Relaxed surfaces of Sc2Te3 (Fddd)

Miller indices refer to the conventional cell with roughly a = 11.7 Å, b = 8.2 Å, c = 24.7 Å. A slab's termination, or an adsorbate's site, needn't be the most stable one. Unless it was free, the lattice is the bulk crystal's, which may come from another functional.

A (135) slab (40 Sc and 60 Te atoms), relaxed in r2SCAN+rVV10:
100
Lattice="15.9518 0 0 -7.4221 15.8199 0 0 0 26.4829" pbc="T T F"
Te 12.218 7.464 7.077
Te 8.699 5.369 7.617
Te 5.01 3.546 7.853
Te 1.265 1.829 8.029
Sc 4.944 13.538 8.101
Te 13.541 0.151 8.169
Sc 9.786 7.877 8.408
Sc -3.008 9.676 8.435
Te 2.349 14.108 8.381
Te -1.523 12.105 8.529
Sc 6.137 6.071 8.681
Te 10.451 10.791 8.69
Sc 2.459 4.358 8.801
Te 3.383 7.079 8.793
Te -0.245 5.422 9.015
Sc -1.147 2.793 9.073
Te 7.088 8.756 9.073
Sc 10.823 0.881 9.301
Te 11.99 3.498 9.529
Sc -3.997 13.015 9.599
Te 8.256 1.794 9.686
Te -2.914 15.731 9.886
Sc 1.007 7.687 10.091
Te 9.298 14.105 10.203
Sc 9.276 4.422 10.268
Te 5.63 12.312 10.391
Sc 5.624 2.596 10.47
Te 1.896 10.498 10.46
Sc 1.911 0.905 10.7
Te -1.702 8.656 10.756
Sc 6.686 15.048 10.993
Te 10.396 7.045 11.053
Sc 2.843 13.18 11.155
Te 6.669 5.223 11.319
Sc -0.779 11.382 11.251
Te 2.986 3.514 11.443
Te -0.781 1.823 11.666
Sc 7.719 7.94 11.724
Te 11.442 0.006 11.886
Te 0.261 14.042 11.934
Te -3.452 12.279 12.252
Sc 12.442 2.758 12.363
Te 8.778 10.591 12.418
Te 5.055 8.825 12.624
Sc -2.403 15.001 12.694
Te 1.374 7.041 12.799
Sc -6.109 13.232 12.946
Te -2.367 5.314 12.977
Te 9.84 3.609 13.159
Sc 2.371 9.775 13.234
Sc 6.155 11.418 13.249
Te 6.108 1.764 13.324
Te 2.363 0.059 13.505
Sc -1.318 7.961 13.537
Te 7.151 14.152 13.684
Sc 10.929 6.192 13.789
Te 3.47 12.368 13.859
Sc 3.506 2.615 14.12
Te -0.252 10.602 14.065
Te -3.975 8.913 14.231
Te 8.265 7.151 14.549
Te 4.505 5.367 14.597
Te 0.777 3.55 14.817
Sc 0.807 13.253 14.759
Te 12.961 1.859 15.04
Te 9.278 0.15 15.164
Sc 9.304 9.811 15.231
Sc 5.682 8.013 15.328
Te -1.871 14.147 15.43
Sc 1.839 6.145 15.49
Te -5.725 12.537 15.727
Sc -1.916 4.468 15.783
Sc 10.324 2.777 16.013
Te 6.63 10.694 16.023
Te 2.895 8.881 16.092
Sc 6.671 0.951 16.215
Te -0.773 7.088 16.28
Sc 7.519 13.505 16.391
Te 11.439 5.462 16.596
Te 7.692 3.579 16.797
Sc -3.429 8.178 16.884
Te 3.957 1.875 16.954
Sc 5.125 4.492 17.182
Sc 1.143 2.58 17.41
Te 1.438 12.437 17.41
Te -7.181 15.771 17.468
Sc 13.489 1.015 17.682
Te 5.142 14.114 17.69
Te -1.926 10.402 17.793
Sc 2.388 15.122 17.802
Te 10.048 9.088 17.954
Sc -4.418 11.516 18.048
Te 6.177 7.084 18.102
Sc -1.26 13.316 18.075
Te 2.406 5.222 18.314
Sc 3.581 7.655 18.382
Te -1.269 3.544 18.454
Te 10.937 1.827 18.63
Te 7.249 0.004 18.866
Te -3.693 13.729 19.406

A (112) slab (32 Sc and 48 Te atoms), relaxed in r2SCAN+rVV10 with the first 32 atoms held:
80
Lattice="7.1437 0 0 -2.3938 28.1225 0 0 0 26.7625" pbc="T T F"
Te 5.361 2.089 11.405
Te -0.592 9.118 11.409
Te 0.595 16.148 11.41
Te 1.779 23.181 11.406
Sc 0.598 6.519 11.908
Sc 1.786 13.55 11.908
Sc 2.973 20.563 11.898
Sc 4.161 27.594 11.898
Te 1.792 3.901 12.4
Te 2.98 10.932 12.4
Te 4.165 17.965 12.396
Te -1.793 24.995 12.397
Sc 2.983 1.261 12.875
Sc 4.17 8.291 12.875
Te 5.377 5.694 13.399
Te -0.608 12.744 13.364
Te 0.58 19.775 13.364
Te 1.795 26.786 13.399
Sc 0.598 10.147 13.888
Sc 1.786 17.177 13.888
Te 0.604 0.473 14.367
Te 1.789 7.506 14.363
Te 2.977 14.537 14.362
Te 4.168 21.565 14.366
Sc 2.983 4.888 14.855
Sc 4.17 11.919 14.855
Sc 5.358 18.967 14.864
Sc -0.598 25.997 14.864
Te 4.174 2.29 15.353
Te 5.36 9.32 15.353
Te -0.593 16.349 15.357
Te 0.596 23.38 15.356
Te 1.8 15.575 7.369
Te 3.035 22.664 7.375
Te 4.217 10.659 7.89
Te 5.252 17.655 8.176
Te 3.319 3.539 8.295
Sc 2.811 13.012 8.301
Sc 4.025 20.181 8.303
Te -0.557 24.676 8.402
Sc -0.434 15.176 9.042
Sc 0.742 22.255 9.033
Sc 4.062 1.139 9.178
Sc 5.133 8.36 9.167
Te 6.506 5.863 9.319
Te 2.975 26.627 9.363
Te 0.43 12.484 9.545
Te 1.64 19.462 9.489
Sc 3.001 16.781 9.749
Sc 4.206 23.939 9.787
Te 1.719 0.274 10.384
Te 2.887 7.349 10.381
Te 4.247 14.276 10.394
Te -1.731 21.337 10.434
Sc 4.213 4.751 10.719
Sc 0.566 25.804 10.858
Sc 1.809 20.756 15.904
Sc 0.555 13.687 16.043
Te 4.106 25.224 16.328
Te 0.522 4.162 16.368
Te 1.882 11.089 16.381
Te 3.05 18.164 16.378
Sc 1.768 1.657 17.013
Sc -1.831 22.621 16.975
Te 4.338 5.954 17.217
Te 0.734 27.099 17.274
Te 5.406 12.575 17.444
Te -0.6 19.934 17.4
Sc -0.364 10.078 17.596
Sc 0.707 17.299 17.585
Sc 5.203 3.262 17.721
Sc 1.633 24.306 17.73
Te 2.932 21.884 18.361
Sc 1.958 5.426 18.461
Te 1.449 14.899 18.467
Sc -1.65 26.379 18.46
Te 6.66 0.783 18.587
Te 0.551 7.779 18.872
Te 2.969 2.863 19.394
Te -0.66 23.896 19.387

A (113) slab (16 Sc and 24 Te atoms), relaxed in r2SCAN+rVV10:
40
Lattice="7.1437 0 0 -0.0095 15.9517 0 0 0 24.0585" pbc="T T F"
Te 3.549 10.124 6.909
Te 1.698 15.181 7.345
Te 6.641 4.268 7.357
Sc 2.522 12.468 7.829
Sc 0.361 1.645 7.907
Te 3.065 6.156 8.633
Te 5.096 0.79 8.707
Sc 1.885 8.965 8.788
Sc 4.38 3.531 8.946
Te 0.311 11.37 8.991
Sc 0.674 5.11 9.927
Te 6.606 7.731 9.932
Sc 2.793 15.624 10.013
Te 1.893 2.434 10.115
Te 4.065 13.036 10.131
Sc 4.24 6.707 11.266
Te 3.068 9.366 11.325
Te 5.471 4.074 11.43
Sc 1.661 11.992 11.475
Te 0.474 14.645 11.49
Te 4.048 0.194 12.629
Te 1.892 5.575 12.569
Sc 0.705 8.228 12.583
Te 6.441 10.854 12.733
Sc 5.27 13.513 12.793
Te 0.482 1.835 13.944
Te 5.444 7.184 13.928
Sc 6.716 4.596 14.045
Te 2.903 12.49 14.126
Sc 1.692 15.11 14.131
Sc 5.139 0.737 15.112
Te 2.055 8.85 15.067
Sc 0.481 11.255 15.27
Te 4.423 3.478 15.352
Te 6.444 14.064 15.426
Sc 2.014 2.624 16.152
Sc 6.987 7.752 16.229
Te 2.878 0.001 16.702
Te 0.667 5.039 16.713
Te 5.96 10.096 17.149

A (110) slab (32 Sc and 48 Te atoms), relaxed in r2SCAN+rVV10:
80
Lattice="7.1437 0 0 0 24.6841 0 0 0 31.7434" pbc="T T F"
Sc 5.378 9.142 8.1
Te 6.616 11.3 9.075
Te 3.015 13.34 9.085
Te 6.617 15.447 9.063
Te 6.581 7.047 9.23
Te 2.932 9.103 9.155
Te 2.997 17.674 9.318
Sc 4.225 15.498 10.623
Sc 0.689 13.468 10.74
Sc 4.143 11.435 10.824
Sc 0.585 9.219 10.945
Sc 0.794 17.164 10.862
Sc 4.342 7.275 11.131
Sc 0.59 21.583 11.356
Te 1.806 3.102 12.409
Te 5.421 13.392 12.45
Te 5.284 21.572 12.444
Te 1.84 23.684 12.426
Te 5.386 1.021 12.452
Te 5.34 5.106 12.455
Te 1.828 7.202 12.506
Te 1.784 11.297 12.476
Te 5.49 17.47 12.489
Te 1.837 19.5 12.524
Te 5.399 9.399 12.622
Te 1.923 15.297 12.612
Sc 6.633 3.09 14.05
Sc 3.057 1.206 14.096
Sc 3.007 5.068 14.15
Sc 6.597 15.384 14.146
Sc 6.548 19.502 14.206
Sc 6.5 23.766 14.17
Sc 2.952 9.258 14.297
Sc 2.912 21.617 14.293
Te 0.662 1.02 15.819
Te 4.141 23.669 15.821
Te 4.245 3.102 15.881
Te 0.631 5.135 15.853
Te 4.148 7.207 15.891
Te 0.533 9.24 15.862
Te 4.116 11.322 15.925
Te 0.638 13.357 15.922
Te 4.227 15.406 15.866
Te 0.62 17.472 15.893
Te 4.158 19.555 15.851
Te 0.551 21.62 15.877
Sc 1.826 3.084 17.446
Sc 1.866 15.409 17.451
Sc 5.374 17.524 17.538
Sc 1.771 7.274 17.593
Sc 1.722 11.137 17.648
Sc 5.422 13.26 17.574
Sc 5.325 21.642 17.597
Sc 5.289 9.252 17.694
Te 6.523 2.943 19.121
Te 2.855 21.73 19.131
Te 2.951 5.14 19.237
Te 2.942 17.527 19.219
Te 2.995 1.045 19.267
Te 6.582 7.236 19.289
Te 2.972 9.24 19.335
Te 6.536 11.321 19.291
Te 2.938 13.343 19.317
Te 6.638 15.455 19.3
Te 6.432 19.556 19.255
Te 6.501 23.634 19.294
Sc 4.188 15.443 20.387
Sc 0.436 5.067 20.613
Sc 4.193 3.123 20.799
Sc 0.635 0.907 20.919
Sc 3.984 19.862 20.882
Sc 4.089 23.558 21.004
Sc 0.553 21.528 21.12
Te 1.781 19.352 22.425
Te 5.341 5.295 22.513
Te 1.847 3.239 22.588
Te 5.306 1.042 22.669
Te 5.304 21.579 22.68
Te 1.763 23.687 22.658
Sc 6.544 3.2 23.644

A (012) slab (24 Sc and 36 Te atoms), relaxed in r2SCAN+rVV10:
60
Lattice="11.6617 0 0 5.8309 14.8479 0 0 0 25.2327" pbc="T T F"
Te 10.229 8.643 7.28
Sc 7.608 8.431 7.777
Te 7.304 5.777 8.028
Te 13.059 5.844 7.967
Te 10.243 2.972 8.237
Sc 10.252 5.816 8.265
Te 4.279 3.049 8.641
Te 1.412 0.23 8.874
Sc 1.403 3.102 8.866
Te 7.23 0.229 9.175
Sc 10.263 0.401 9.424
Sc 4.214 0.374 9.453
Te 10.243 12.302 9.733
Te 15.966 12.395 9.708
Sc 13.139 12.295 10.049
Sc 10.332 9.406 10.141
Te 13.133 9.434 10.068
Te 7.288 9.419 10.279
Sc 13.149 6.615 10.726
Sc 7.267 6.494 10.882
Te 4.385 6.584 10.865
Te 10.219 6.575 10.974
Sc 4.339 3.743 11.45
Te 7.284 3.691 11.52
Te 13.104 3.775 11.598
Sc 7.249 0.84 12.022
Te 4.337 0.87 12.213
Te 10.171 0.912 12.173
Te 7.272 12.838 12.424
Sc 16.018 12.877 12.551
Sc 10.187 12.837 12.681
Te 13.102 12.876 12.809
Te 4.337 9.996 13.02
Te 10.171 9.954 13.06
Sc 7.249 10.025 13.211
Te 13.104 7.091 13.635
Te 7.284 7.174 13.713
Sc 4.339 7.122 13.783
Te 10.219 4.291 14.259
Te 4.385 4.282 14.368
Sc 7.267 4.372 14.351
Sc 13.149 4.25 14.506
Te 7.288 1.447 14.954
Sc 10.332 1.459 15.091
Te 1.471 1.432 15.164
Sc 7.308 13.418 15.184
Te 10.135 13.318 15.524
Te 16.073 13.411 15.499
Sc 4.214 10.492 15.779
Sc 10.263 10.464 15.809
Te 7.23 10.637 16.058
Sc 13.065 7.764 16.367
Te 13.073 10.636 16.358
Te 4.279 7.817 16.592
Sc 10.252 5.05 16.967
Te 10.243 7.893 16.996
Te 7.304 5.088 17.205
Te 13.059 5.022 17.266
Sc 7.608 2.434 17.456
Te 10.229 2.222 17.952

A (311) slab (24 Sc and 36 Te atoms), relaxed in r2SCAN+rVV10:
60
Lattice="13.0138 0 0 3.9266 13.1103 0 0 0 26.7974" pbc="T T F"
Te 11.589 11.547 7.62
Te 15.564 10.394 8.035
Te 6.468 9.307 8.58
Te 10.422 7.861 8.828
Sc 12.942 9.392 8.769
Te 10.387 1.05 9.352
Te 14.296 6.89 9.411
Sc 3.852 8.245 9.386
Sc 7.834 7.201 9.899
Sc 3.722 0.981 9.965
Sc 11.943 12.746 10.037
Te 5.176 13.055 9.964
Te 5.29 5.881 10.285
Sc 11.812 6.099 10.472
Sc 15.533 11.809 10.493
Te 9.116 11.916 10.595
Te 9.197 4.76 10.901
Sc 6.494 10.601 11.094
Te 13.065 10.552 11.381
Te 13.002 3.572 11.496
Sc 10.394 2.288 11.872
Te 3.913 9.577 11.872
Te 3.904 2.515 12.147
Te 7.858 8.415 12.454
Te 7.785 1.196 12.575
Sc 1.231 1.247 12.702
Sc 5.226 7.121 12.863
Te 11.751 7.229 13.057
Te 11.698 0.026 13.178
Sc 5.186 0.095 13.291
Sc 9.137 6.004 13.507
Te 2.625 6.073 13.62
Te 6.499 11.98 13.74
Sc 13.023 12.088 13.934
Sc 13.091 4.852 14.096
Te 6.538 4.903 14.223
Te 10.392 10.795 14.343
Te 10.418 3.584 14.651
Sc 3.928 3.811 14.926
Te 14.336 9.632 14.925
Te 1.321 2.527 15.301
Te 5.184 8.657 15.416
Sc 11.755 8.608 15.704
Te 5.126 1.339 15.897
Te 9.133 7.293 16.203
Sc 2.51 0 16.325
Sc 2.716 7.4 16.304
Te 9.033 0.218 16.512
Sc 10.601 5.118 16.832
Te 13.073 6.155 16.834
Sc 6.306 6.464 16.76
Sc 10.415 12.008 16.898
Te 3.935 5.049 17.446
Sc 14.397 10.964 17.412
Te 3.954 12.319 17.386
Sc 5.307 9.817 18.028
Te 7.827 11.349 17.969
Te 11.782 9.903 18.217
Te 2.685 8.815 18.762
Te 6.66 7.662 19.177

A (011) slab (24 Sc and 36 Te atoms), relaxed in r2SCAN+rVV10:
60
Lattice="11.6617 0 0 0 13.0138 0 0 0 25.3557" pbc="T T F"
Te 1.168 4.799 7.044
Te 10.494 11.306 7.044
Te 7.455 5.065 7.395
Te 4.206 11.572 7.395
Sc 10.231 4.789 7.884
Sc 1.431 11.296 7.884
Te 4.371 2.611 8.633
Te 7.291 9.118 8.633
Te 10.164 2.197 8.751
Te 1.498 8.704 8.751
Sc 7.345 2.68 8.941
Sc 1.364 2.766 8.867
Sc 4.317 9.186 8.941
Sc 10.298 9.273 8.867
Sc 4.343 0.021 9.934
Sc 7.319 6.527 9.934
Te 4.403 6.489 10.015
Te 7.259 12.996 10.015
Te 1.428 0.077 10.069
Te 10.234 6.584 10.069
Sc 4.374 3.841 11.289
Sc 7.288 10.348 11.289
Te 1.454 3.933 11.433
Te 7.287 3.925 11.448
Te 4.375 10.432 11.448
Te 10.208 10.44 11.433
Te 4.354 1.265 12.616
Sc 7.271 1.265 12.642
Sc 4.39 7.772 12.642
Te 7.307 7.772 12.616
Sc 1.441 1.315 12.714
Te 10.185 1.316 12.74
Te 1.477 7.823 12.74
Sc 10.221 7.822 12.714
Te 4.377 5.154 13.922
Te 10.206 5.162 13.908
Te 1.456 11.669 13.908
Te 7.284 11.661 13.922
Sc 1.457 5.246 14.066
Sc 10.204 11.753 14.066
Te 7.259 2.504 15.287
Te 1.428 2.598 15.34
Te 4.403 9.011 15.287
Te 10.234 9.105 15.34
Sc 10.174 2.56 15.422
Sc 1.488 9.067 15.422
Sc 10.148 6.408 16.415
Sc 1.514 12.915 16.415
Sc 4.467 6.322 16.488
Sc 7.195 12.829 16.488
Te 4.333 0.383 16.605
Te 7.329 6.89 16.605
Te 1.46 6.477 16.723
Te 10.202 12.983 16.723
Sc 7.262 4.298 17.472
Sc 4.4 10.805 17.472
Te 10.037 4.022 17.961
Te 1.624 10.529 17.961
Te 4.663 4.288 18.312
Te 6.999 10.795 18.312
